Relaxed structures from a DFT study of the etch step (*O)3SiCl + H2O(g) → (*O)3Si(OH) + HCl(g) (H2O replacing Cl) on α-cristobalite SiO2(101) with 4.9 single silanols per nm²

They can include metastable forms, forms that only their symmetry keeps from distorting, and reference structures, such as a clean host or a free molecule. Many lattices were held, and may come from another functional. Learned potentials proposed many of the starting structures, and made any amorphous part.

A slab (1 Cl, 17 H, 64 O and 32 Si atoms), relaxed in r2SCAN+rVV10 with the first 40 atoms held:
114
Lattice="12.8567 0 0 -2.0524 12.6918 0 0 0 25" pbc="T T F"
H 7.08 2.814 6
H 3.353 5.987 6
H -0.375 9.16 6
H 8.755 12.333 6
H 1.73 0.184 6.474
H 10.859 3.357 6.474
H 7.132 6.53 6.474
H 3.405 9.703 6.474
O 5.86 1.102 7.332
O 2.133 4.275 7.332
O 11.262 7.448 7.332
O 7.535 10.621 7.332
Si 6.589 2.542 7.355
Si 2.862 5.715 7.355
Si -0.866 8.888 7.355
Si 8.264 12.061 7.355
Si 2.254 0.295 7.843
O 9.267 0.518 7.774
Si 11.383 3.467 7.843
O 5.539 3.691 7.774
Si 7.656 6.64 7.843
O 1.812 6.864 7.774
Si 3.929 9.813 7.843
O 10.941 10.037 7.774
O 0 2.816 7.898
O 9.129 5.989 7.898
O 5.402 9.162 7.898
O 1.675 12.335 7.898
Si 5.232 0.017 8.345
O 2.383 1.84 8.29
Si 1.505 3.19 8.345
O 11.512 5.013 8.29
Si 10.634 6.363 8.345
O 7.785 8.186 8.29
Si 6.907 9.536 8.345
O 4.058 11.358 8.29
O 7.806 2.577 8.414
O 4.078 5.75 8.414
O 0.351 8.923 8.414
O 9.481 12.096 8.414
Si 5.383 4.896 8.848
Si 9.101 1.716 8.851
O 10.41 2.668 8.867
O 6.683 5.852 8.865
Si 1.651 8.067 8.855
O 2.955 9.02 8.866
Si 10.774 11.238 8.852
O -0.775 12.188 8.868
O 5.276 0.622 9.831
O 10.678 6.998 9.825
O 6.902 10.226 9.807
O 1.556 3.769 9.859
O 8.86 1.136 10.336
O 10.522 10.667 10.344
O 5.211 4.347 10.356
O 1.466 7.506 10.362
O 9.336 5.211 11.204
O 5.466 8.536 11.162
O 1.654 11.679 11.222
Si 4.591 0.347 11.258
O 0.15 2.079 11.303
Si 0.946 3.492 11.329
Si 10.04 6.669 11.264
Si 6.246 9.971 11.256
O 3.651 1.623 11.572
O 8.96 7.816 11.622
O -0.066 4.705 11.675
O 5.245 11.126 11.732
O 10.885 0.622 11.948
Si 9.401 1.251 11.855
Si 5.722 4.558 11.877
Si 1.939 7.712 11.898
Si 11.032 10.776 11.875
O -0.354 10.134 11.999
O 7.194 3.95 12.105
O 3.427 7.12 12.131
O 9.522 2.804 12.303
O 5.818 6.133 12.268
Si 4.974 7.503 12.302
O 2.038 9.271 12.314
O 7.443 9.877 12.345
Si 1.148 10.622 12.35
O 5.71 0.255 12.403
Si 12.391 1.02 12.359
Si 8.758 4.223 12.363
O 11.207 6.713 12.381
O -1.693 12.318 12.364
O 2.086 3.468 12.483
Si 8.722 8.977 12.725
O 8.441 0.414 12.834
Si 3.48 2.693 12.779
O 4.684 3.774 12.828
Si -0.329 5.866 12.774
O 0.927 6.882 12.848
O 10.014 9.945 12.826
Si 5.01 12.255 12.964
O 12.495 1.761 13.809
O 8.989 4.952 13.806
O 5.24 8.272 13.754
O 1.301 11.252 13.834
H 4.963 9.876 13.914
H 1.133 12.192 13.976
H 6.153 8.169 14.082
O 8.303 8.274 14.143
O 4.902 10.871 14.101
O 3.411 1.901 14.197
H 9.892 4.91 14.155
O -0.688 5.186 14.211
H 8.654 7.388 14.303
H -0.255 4.349 14.412
H 12.403 1.22 14.597
H 4.276 1.697 14.59
Cl 6.601 0.648 14.992
H 4.62 11.138 14.996

A slab (1 Cl, 17 H, 64 O and 32 Si atoms), relaxed in r2SCAN+rVV10 with the first 40 atoms held:
114
Lattice="12.8567 0 0 -2.0524 12.6918 0 0 0 25" pbc="T T F"
H 7.08 2.814 6
H 3.353 5.987 6
H -0.375 9.16 6
H 8.755 12.333 6
H 1.73 0.184 6.474
H 10.859 3.357 6.474
H 7.132 6.53 6.474
H 3.405 9.703 6.474
O 5.86 1.102 7.332
O 2.133 4.275 7.332
O 11.262 7.448 7.332
O 7.535 10.621 7.332
Si 6.589 2.542 7.355
Si 2.862 5.715 7.355
Si -0.866 8.888 7.355
Si 8.264 12.061 7.355
Si 2.254 0.295 7.843
O 9.267 0.518 7.774
Si 11.383 3.467 7.843
O 5.539 3.691 7.774
Si 7.656 6.64 7.843
O 1.812 6.864 7.774
Si 3.929 9.813 7.843
O 10.941 10.037 7.774
O 0 2.816 7.898
O 9.129 5.989 7.898
O 5.402 9.162 7.898
O 1.675 12.335 7.898
Si 5.232 0.017 8.345
O 2.383 1.84 8.29
Si 1.505 3.19 8.345
O 11.512 5.013 8.29
Si 10.634 6.363 8.345
O 7.785 8.186 8.29
Si 6.907 9.536 8.345
O 4.058 11.358 8.29
O 7.806 2.577 8.414
O 4.078 5.75 8.414
O 0.351 8.923 8.414
O 9.481 12.096 8.414
Si 10.773 11.235 8.849
Si 9.109 1.72 8.851
O 10.409 2.677 8.866
Si 5.38 4.895 8.855
O 6.682 5.849 8.865
Si 1.65 8.066 8.857
O 2.954 9.022 8.865
O -0.773 12.184 8.869
O 1.537 3.827 9.826
O 10.669 7.013 9.818
O 6.949 10.188 9.816
O 5.235 0.608 9.853
O 10.494 10.651 10.325
O 8.93 1.147 10.352
O 5.202 4.339 10.363
O 1.465 7.499 10.359
O 0.148 2.111 11.239
O 9.243 5.31 11.208
O 5.489 8.5 11.194
Si 6.284 9.91 11.249
Si 4.609 0.393 11.327
Si 0.888 3.552 11.274
Si 10.007 6.738 11.257
O 1.764 11.679 11.388
O -0.159 4.735 11.617
O 8.964 7.919 11.604
O 5.259 11.112 11.594
O 3.631 1.627 11.677
Si 11.046 10.802 11.838
Si 9.445 1.353 11.875
Si 5.695 4.554 11.894
Si 1.938 7.69 11.9
O -0.349 10.132 11.909
O 10.913 0.736 12.104
O 7.166 3.935 12.127
O 3.424 7.097 12.123
O -1.644 12.358 12.243
O 9.542 2.912 12.274
O 5.811 6.119 12.286
O 2.034 9.245 12.325
O 5.804 0.404 12.431
Si 12.47 1.065 12.367
O 2.049 3.597 12.398
Si 8.717 4.296 12.366
O 11.17 6.757 12.38
Si 4.965 7.491 12.358
O 7.433 9.924 12.384
Si 1.122 10.581 12.403
Si -0.377 5.88 12.746
Si 5.094 12.249 12.726
O 8.402 0.556 12.825
Si 3.384 2.777 12.797
O 0.908 6.856 12.831
Si 8.744 9.045 12.75
O 10.025 10.028 12.829
O 4.653 3.778 12.853
O -0.162 1.729 13.835
O 8.948 5.004 13.817
O 5.182 8.245 13.795
O 0.955 11.148 13.9
H 0.728 1.647 14.207
O 3.038 2.139 14.247
H 9.854 4.955 14.161
O -0.754 5.184 14.172
H 6.078 8.18 14.16
O 8.372 8.329 14.164
H 4.941 10.531 14.191
O 4.901 11.501 14.182
H 8.728 7.446 14.321
H -0.32 4.352 14.391
H 1.657 11.519 14.449
H 3.7 1.601 14.705
H 3.875 12.148 15.199
Cl 4.966 0.005 15.964

A slab (1 Cl, 17 H, 64 O and 32 Si atoms), relaxed in r2SCAN+rVV10 with the first 40 atoms held:
114
Lattice="12.8567 0 0 -2.0524 12.6918 0 0 0 25" pbc="T T F"
H 7.08 2.814 6
H 3.353 5.987 6
H -0.375 9.16 6
H 8.755 12.333 6
H 1.73 0.184 6.474
H 10.859 3.357 6.474
H 7.132 6.53 6.474
H 3.405 9.703 6.474
O 5.86 1.102 7.332
O 2.133 4.275 7.332
O 11.262 7.448 7.332
O 7.535 10.621 7.332
Si 6.589 2.542 7.355
Si 2.862 5.715 7.355
Si -0.866 8.888 7.355
Si 8.264 12.061 7.355
Si 2.254 0.295 7.843
O 9.267 0.518 7.774
Si 11.383 3.467 7.843
O 5.539 3.691 7.774
Si 7.656 6.64 7.843
O 1.812 6.864 7.774
Si 3.929 9.813 7.843
O 10.941 10.037 7.774
O 0 2.816 7.898
O 9.129 5.989 7.898
O 5.402 9.162 7.898
O 1.675 12.335 7.898
Si 5.232 0.017 8.345
O 2.383 1.84 8.29
Si 1.505 3.19 8.345
O 11.512 5.013 8.29
Si 10.634 6.363 8.345
O 7.785 8.186 8.29
Si 6.907 9.536 8.345
O 4.058 11.358 8.29
O 7.806 2.577 8.414
O 4.078 5.75 8.414
O 0.351 8.923 8.414
O 9.481 12.096 8.414
Si 9.104 1.722 8.846
Si 5.381 4.893 8.847
O 10.41 2.672 8.866
O 6.679 5.853 8.863
Si 1.65 8.064 8.853
O 2.952 9.022 8.867
Si 10.778 11.238 8.85
O -0.772 12.189 8.869
O 5.22 0.639 9.839
O 1.553 3.808 9.835
O 10.684 7.018 9.815
O 6.92 10.174 9.83
O 8.887 1.154 10.343
O 5.22 4.287 10.331
O 1.455 7.481 10.348
O 10.557 10.659 10.343
O 9.263 5.312 11.197
Si 4.602 0.419 11.313
O 0.134 2.131 11.269
Si 0.919 3.549 11.294
Si 10.027 6.739 11.256
O 5.468 8.537 11.279
Si 6.287 9.928 11.291
O 1.788 11.678 11.346
O -0.118 4.749 11.614
O 8.991 7.924 11.604
O 3.594 1.613 11.703
O 5.295 11.155 11.657
Si 9.45 1.357 11.846
Si 5.731 4.53 11.849
Si 1.965 7.652 11.877
Si 11.066 10.825 11.869
O 10.905 0.685 11.991
O -0.316 10.185 12.035
O 7.201 3.902 12.092
O 3.436 7.026 12.072
O 9.599 2.914 12.244
O 5.867 6.105 12.17
Si 8.744 4.284 12.344
O 2.082 9.22 12.269
O -1.64 12.378 12.292
O 5.811 0.446 12.393
Si 12.43 1.071 12.36
O 2.068 3.58 12.428
O 11.19 6.753 12.38
Si 4.97 7.434 12.367
O 7.465 9.924 12.396
Si 1.208 10.567 12.37
Si -0.353 5.88 12.749
O 8.418 0.605 12.845
Si 3.426 2.782 12.834
O 4.68 3.798 12.817
O 0.922 6.873 12.838
Si 8.769 9.039 12.759
O 10.045 10.034 12.841
Si 5.094 12.319 12.753
O -0.276 1.729 13.835
O 8.962 4.989 13.8
O 5.1 8.012 13.872
O 1.261 11.16 13.903
H 9.866 4.945 14.147
O -0.718 5.169 14.169
H 5.986 8.189 14.213
O 8.446 8.313 14.176
O 3.366 2.21 14.332
H -0.31 4.313 14.346
H 8.701 7.385 14.262
H 2.145 11.273 14.281
H 0.262 1.197 14.452
H 2.692 1.57 14.623
Cl 4.785 11.483 14.59
H 0.056 12.206 14.737
O 1.628 0.239 15.192
H 1.678 0.044 16.133

A slab (1 Cl, 17 H, 64 O and 32 Si atoms), relaxed in r2SCAN+rVV10 with the first 40 atoms held:
114
Lattice="12.8567 0 0 -2.0524 12.6918 0 0 0 25" pbc="T T F"
H 7.08 2.814 6
H 3.353 5.987 6
H -0.375 9.16 6
H 8.755 12.333 6
H 1.73 0.184 6.474
H 10.859 3.357 6.474
H 7.132 6.53 6.474
H 3.405 9.703 6.474
O 5.86 1.102 7.332
O 2.133 4.275 7.332
O 11.262 7.448 7.332
O 7.535 10.621 7.332
Si 6.589 2.542 7.355
Si 2.862 5.715 7.355
Si -0.866 8.888 7.355
Si 8.264 12.061 7.355
Si 2.254 0.295 7.843
O 9.267 0.518 7.774
Si 11.383 3.467 7.843
O 5.539 3.691 7.774
Si 7.656 6.64 7.843
O 1.812 6.864 7.774
Si 3.929 9.813 7.843
O 10.941 10.037 7.774
O 0 2.816 7.898
O 9.129 5.989 7.898
O 5.402 9.162 7.898
O 1.675 12.335 7.898
Si 5.232 0.017 8.345
O 2.383 1.84 8.29
Si 1.505 3.19 8.345
O 11.512 5.013 8.29
Si 10.634 6.363 8.345
O 7.785 8.186 8.29
Si 6.907 9.536 8.345
O 4.058 11.358 8.29
O 7.806 2.577 8.414
O 4.078 5.75 8.414
O 0.351 8.923 8.414
O 9.481 12.096 8.414
Si 9.109 1.72 8.848
Si 10.78 11.239 8.843
O 10.407 2.679 8.865
Si 5.377 4.893 8.854
O 6.68 5.848 8.868
Si 1.645 8.065 8.852
O 2.955 9.015 8.869
O -0.771 12.191 8.865
O 5.275 0.626 9.841
O 1.56 3.848 9.814
O 10.634 7.004 9.827
O 6.933 10.137 9.846
O 8.945 1.122 10.341
O 1.397 7.504 10.346
O 10.56 10.658 10.325
O 5.185 4.316 10.353
O 0.149 2.128 11.182
Si 4.656 0.359 11.303
Si 0.903 3.558 11.252
O 9.217 5.367 11.296
Si 10.014 6.781 11.301
O 5.509 8.503 11.346
Si 6.342 9.895 11.326
O 1.863 11.614 11.307
O 3.614 1.54 11.648
O -0.142 4.731 11.606
O 9.024 7.986 11.695
O 5.322 11.115 11.665
Si -1.737 10.855 11.828
Si 9.484 1.354 11.851
Si 5.685 4.482 11.885
O 3.414 6.991 11.947
Si 1.936 7.629 11.866
O -0.277 10.169 11.949
O 10.95 0.727 12.083
O 7.165 3.868 12.08
O 9.589 2.925 12.195
O -1.55 12.42 12.198
Si 12.503 1.089 12.327
O 5.782 6.037 12.323
O 2.07 9.173 12.347
O 5.836 0.404 12.417
O 2.069 3.566 12.374
Si 8.703 4.263 12.362
O 11.218 6.761 12.379
Si 4.916 7.399 12.37
O 7.492 9.915 12.448
Si 1.232 10.558 12.358
O 8.439 0.598 12.832
Si 3.373 2.695 12.761
O 4.66 3.67 12.839
Si -0.362 5.854 12.755
O 0.941 6.814 12.845
O 10.094 10.151 12.834
Si 5.136 12.283 12.76
Si 8.851 9.112 12.87
O -0.137 1.78 13.788
O 1.334 11.301 13.807
O 8.828 4.831 13.884
O 5.008 7.923 13.91
H 0.768 1.744 14.136
H 4.91 8.862 14.108
O 2.997 2.008 14.189
H 9.718 5.016 14.217
O -0.73 5.133 14.166
H -0.408 4.234 14.304
O 8.813 8.54 14.35
H 3.436 1.177 14.406
H 1.136 10.785 14.592
Cl 4.924 11.418 14.599
H 8.171 7.864 14.703
H 7.535 5.92 14.839
H 6.337 6.912 14.921
O 7.206 6.709 15.3

A slab (1 Cl, 17 H, 64 O and 32 Si atoms), relaxed in r2SCAN+rVV10 with the first 40 atoms held:
114
Lattice="12.8567 0 0 -2.0524 12.6918 0 0 0 25" pbc="T T F"
H 7.08 2.814 6
H 3.353 5.987 6
H -0.375 9.16 6
H 8.755 12.333 6
H 1.73 0.184 6.474
H 10.859 3.357 6.474
H 7.132 6.53 6.474
H 3.405 9.703 6.474
O 5.86 1.102 7.332
O 2.133 4.275 7.332
O 11.262 7.448 7.332
O 7.535 10.621 7.332
Si 6.589 2.542 7.355
Si 2.862 5.715 7.355
Si -0.866 8.888 7.355
Si 8.264 12.061 7.355
Si 2.254 0.295 7.843
O 9.267 0.518 7.774
Si 11.383 3.467 7.843
O 5.539 3.691 7.774
Si 7.656 6.64 7.843
O 1.812 6.864 7.774
Si 3.929 9.813 7.843
O 10.941 10.037 7.774
O 0 2.816 7.898
O 9.129 5.989 7.898
O 5.402 9.162 7.898
O 1.675 12.335 7.898
Si 5.232 0.017 8.345
O 2.383 1.84 8.29
Si 1.505 3.19 8.345
O 11.512 5.013 8.29
Si 10.634 6.363 8.345
O 7.785 8.186 8.29
Si 6.907 9.536 8.345
O 4.058 11.358 8.29
O 7.806 2.577 8.414
O 4.078 5.75 8.414
O 0.351 8.923 8.414
O 9.481 12.096 8.414
Si 9.112 1.723 8.848
Si 10.777 11.238 8.849
O 10.41 2.681 8.864
Si 5.378 4.891 8.855
O 6.679 5.849 8.864
Si 1.649 8.062 8.851
O 2.95 9.023 8.868
O -0.77 12.186 8.869
O 1.534 3.87 9.799
O 10.681 7.027 9.811
O 6.914 10.167 9.833
O 5.214 0.605 9.858
O 5.205 4.295 10.348
O 1.445 7.466 10.338
O 10.533 10.667 10.339
O 8.967 1.155 10.355
O 0.211 2.129 11.224
Si 0.9 3.595 11.249
O 9.199 5.372 11.189
Si 10.003 6.776 11.246
O 5.457 8.566 11.324
Si 6.288 9.951 11.302
Si 4.623 0.442 11.353
O 1.786 11.721 11.476
O -0.186 4.743 11.591
O 8.993 7.986 11.582
O 5.315 11.201 11.648
O 3.631 1.66 11.704
Si 9.502 1.416 11.864
Si 5.707 4.539 11.873
Si 1.944 7.634 11.869
Si 11.073 10.838 11.854
O -0.321 10.16 11.97
O 10.965 0.798 12.123
O 7.179 3.915 12.113
O 3.42 7.022 12.068
O 9.601 2.986 12.216
O 5.843 6.115 12.188
O 2.082 3.707 12.336
Si 8.717 4.332 12.34
O 2.052 9.198 12.271
O -1.606 12.391 12.259
O 5.844 0.484 12.424
Si 12.528 1.113 12.376
O 11.159 6.766 12.378
Si 4.945 7.445 12.388
O 7.469 9.964 12.403
Si 1.184 10.548 12.399
Si -0.394 5.874 12.734
O 8.451 0.665 12.838
Si 3.365 2.836 12.806
O 0.897 6.848 12.823
Si 8.775 9.079 12.76
O 10.054 10.071 12.849
Si 5.142 12.359 12.757
O 4.67 3.796 12.865
O -0.075 1.8 13.828
O 8.94 5.033 13.797
O 5.047 8.001 13.903
O 1.244 11.082 13.948
H 0.85 1.834 14.13
H 9.845 4.983 14.143
O 2.909 2.249 14.232
O -0.765 5.169 14.154
H 8.704 7.401 14.242
O 8.461 8.333 14.167
H -0.361 4.314 14.347
H 5.921 8.206 14.254
H 1.006 10.434 14.62
Cl 4.952 11.513 14.602
H 3.495 1.635 14.758
H 2.023 12.384 14.942
O 4.283 0.455 15.514
H 5.245 0.485 15.543

A slab (1 Cl, 17 H, 64 O and 32 Si atoms), relaxed in r2SCAN+rVV10 with the first 40 atoms held:
114
Lattice="12.8567 0 0 -2.0524 12.6918 0 0 0 25" pbc="T T F"
H 7.08 2.814 6
H 3.353 5.987 6
H -0.375 9.16 6
H 8.755 12.333 6
H 1.73 0.184 6.474
H 10.859 3.357 6.474
H 7.132 6.53 6.474
H 3.405 9.703 6.474
O 5.86 1.102 7.332
O 2.133 4.275 7.332
O 11.262 7.448 7.332
O 7.535 10.621 7.332
Si 6.589 2.542 7.355
Si 2.862 5.715 7.355
Si -0.866 8.888 7.355
Si 8.264 12.061 7.355
Si 2.254 0.295 7.843
O 9.267 0.518 7.774
Si 11.383 3.467 7.843
O 5.539 3.691 7.774
Si 7.656 6.64 7.843
O 1.812 6.864 7.774
Si 3.929 9.813 7.843
O 10.941 10.037 7.774
O 0 2.816 7.898
O 9.129 5.989 7.898
O 5.402 9.162 7.898
O 1.675 12.335 7.898
Si 5.232 0.017 8.345
O 2.383 1.84 8.29
Si 1.505 3.19 8.345
O 11.512 5.013 8.29
Si 10.634 6.363 8.345
O 7.785 8.186 8.29
Si 6.907 9.536 8.345
O 4.058 11.358 8.29
O 7.806 2.577 8.414
O 4.078 5.75 8.414
O 0.351 8.923 8.414
O 9.481 12.096 8.414
Si 9.108 1.722 8.845
Si 5.38 4.892 8.849
O 10.41 2.677 8.865
O 6.68 5.85 8.865
Si 1.651 8.062 8.86
O 2.952 9.023 8.865
Si 10.776 11.238 8.851
O -0.772 12.188 8.868
O 5.254 0.632 9.839
O 1.536 3.82 9.831
O 10.667 7.023 9.813
O 6.899 10.181 9.827
O 8.922 1.145 10.341
O 5.208 4.292 10.341
O 10.53 10.68 10.346
O 1.473 7.474 10.353
O 0.112 2.133 11.246
O 9.188 5.37 11.201
Si 9.987 6.778 11.249
Si 4.597 0.426 11.294
Si 0.873 3.565 11.276
O 5.443 8.577 11.31
Si 6.261 9.971 11.292
O 1.724 11.727 11.331
O 3.597 1.658 11.604
O -0.159 4.757 11.614
O 8.974 7.986 11.585
O 5.277 11.208 11.646
Si 9.435 1.395 11.855
Si 5.707 4.55 11.861
Si 1.938 7.683 11.899
Si 11.057 10.842 11.867
O -0.335 10.191 11.994
O 10.885 0.735 12.094
O 7.168 3.922 12.133
O 3.412 7.068 12.137
O 9.583 2.964 12.197
O 5.826 6.124 12.175
O 2.047 9.257 12.239
Si 8.717 4.32 12.349
O -1.646 12.401 12.289
O 5.76 0.456 12.424
Si 12.431 1.092 12.371
O 2.028 3.578 12.415
O 11.145 6.77 12.376
Si 4.951 7.467 12.39
O 7.446 9.984 12.388
Si 1.181 10.604 12.372
Si 3.397 2.785 12.748
Si -0.396 5.902 12.743
Si 8.744 9.092 12.75
O 8.363 0.683 12.832
O 4.646 3.804 12.836
O 0.88 6.884 12.823
O 10.03 10.07 12.849
Si 5.07 12.35 12.772
O -0.245 1.78 13.84
O 8.956 4.993 13.813
O 5.15 8.024 13.902
O 1.33 11.134 13.902
H 9.871 4.968 14.137
H 1.241 12.074 14.09
O 3.192 2.012 14.177
O -0.787 5.192 14.157
H 6.054 8.2 14.201
O 8.37 8.361 14.153
H 0.596 1.629 14.285
H 8.744 7.489 14.323
H -0.362 4.353 14.369
Cl 4.869 11.518 14.607
H 3.759 2.274 14.907
H 3.51 8.578 14.935
H 2.326 9.539 15.016
O 2.598 8.644 15.248

A slab (16 H, 64 O and 32 Si atoms), relaxed in r2SCAN+rVV10 with the first 40 atoms held:
112
Lattice="12.8567 0 0 -2.0524 12.6918 0 0 0 25" pbc="T T F"
H 7.08 2.814 6
H 3.353 5.987 6
H -0.375 9.16 6
H 8.755 12.333 6
H 1.73 0.184 6.474
H 10.859 3.357 6.474
H 7.132 6.53 6.474
H 3.405 9.703 6.474
O 5.86 1.102 7.332
O 2.133 4.275 7.332
O 11.262 7.448 7.332
O 7.535 10.621 7.332
Si 6.589 2.542 7.355
Si 2.862 5.715 7.355
Si -0.866 8.888 7.355
Si 8.264 12.061 7.355
Si 2.254 0.295 7.843
O 9.267 0.518 7.774
Si 11.383 3.467 7.843
O 5.539 3.691 7.774
Si 7.656 6.64 7.843
O 1.812 6.864 7.774
Si 3.929 9.813 7.843
O 10.941 10.037 7.774
O 0 2.816 7.898
O 9.129 5.989 7.898
O 5.402 9.162 7.898
O 1.675 12.335 7.898
Si 5.232 0.017 8.345
O 2.383 1.84 8.29
Si 1.505 3.19 8.345
O 11.512 5.013 8.29
Si 10.634 6.363 8.345
O 7.785 8.186 8.29
Si 6.907 9.536 8.345
O 4.058 11.358 8.29
O 7.806 2.577 8.414
O 4.078 5.75 8.414
O 0.351 8.923 8.414
O 9.481 12.096 8.414
Si 10.775 11.238 8.85
Si 9.107 1.72 8.853
O 10.409 2.676 8.864
Si 5.379 4.893 8.854
O 6.681 5.848 8.865
Si 1.65 8.067 8.854
O 2.955 9.02 8.867
O -0.772 12.187 8.868
O 5.258 0.623 9.841
O 1.535 3.83 9.824
O 10.669 7.009 9.82
O 6.927 10.179 9.823
O 10.529 10.662 10.338
O 8.928 1.153 10.354
O 5.187 4.33 10.358
O 1.448 7.509 10.36
O 0.117 2.123 11.227
O 9.204 5.328 11.206
O 5.466 8.511 11.226
Si 4.613 0.392 11.3
Si 0.87 3.558 11.264
Si 9.987 6.746 11.252
Si 6.256 9.928 11.264
O 1.734 11.686 11.298
O 3.607 1.618 11.614
O -0.17 4.748 11.601
O 8.962 7.944 11.587
O 5.243 11.135 11.607
Si 9.405 1.366 11.889
Si 5.663 4.541 11.894
Si 1.914 7.689 11.902
Si 11.034 10.835 11.864
O -0.354 10.184 12.013
O 10.879 0.756 12.133
O 7.137 3.933 12.134
O 3.395 7.095 12.126
O 9.521 2.932 12.272
O 5.774 6.106 12.282
O 2.006 9.245 12.344
O -1.673 12.391 12.273
O 5.766 0.395 12.43
Si 12.433 1.099 12.373
O 2.029 3.594 12.393
Si 8.686 4.309 12.364
O 11.144 6.753 12.385
Si 4.938 7.485 12.372
O 7.419 9.931 12.388
Si 1.159 10.62 12.37
Si -0.401 5.876 12.743
Si 8.73 9.055 12.746
O 8.351 0.591 12.829
Si 3.358 2.742 12.754
O 4.616 3.754 12.844
O 0.875 6.869 12.834
O 10.006 10.048 12.837
Si 5.059 12.245 12.783
O -0.182 1.797 13.828
O 8.914 5.03 13.812
O 5.131 8.197 13.828
O 1.291 11.363 13.817
H 0.729 1.759 14.158
O 3.008 2.022 14.174
H 9.814 4.972 14.164
O -0.758 5.157 14.16
H 6.034 8.197 14.178
O 8.387 8.312 14.153
H 4.843 10.568 14.235
O 4.914 11.53 14.224
H -0.403 4.272 14.31
H 8.684 7.398 14.252
H 3.444 1.181 14.354
H 1.294 10.815 14.606
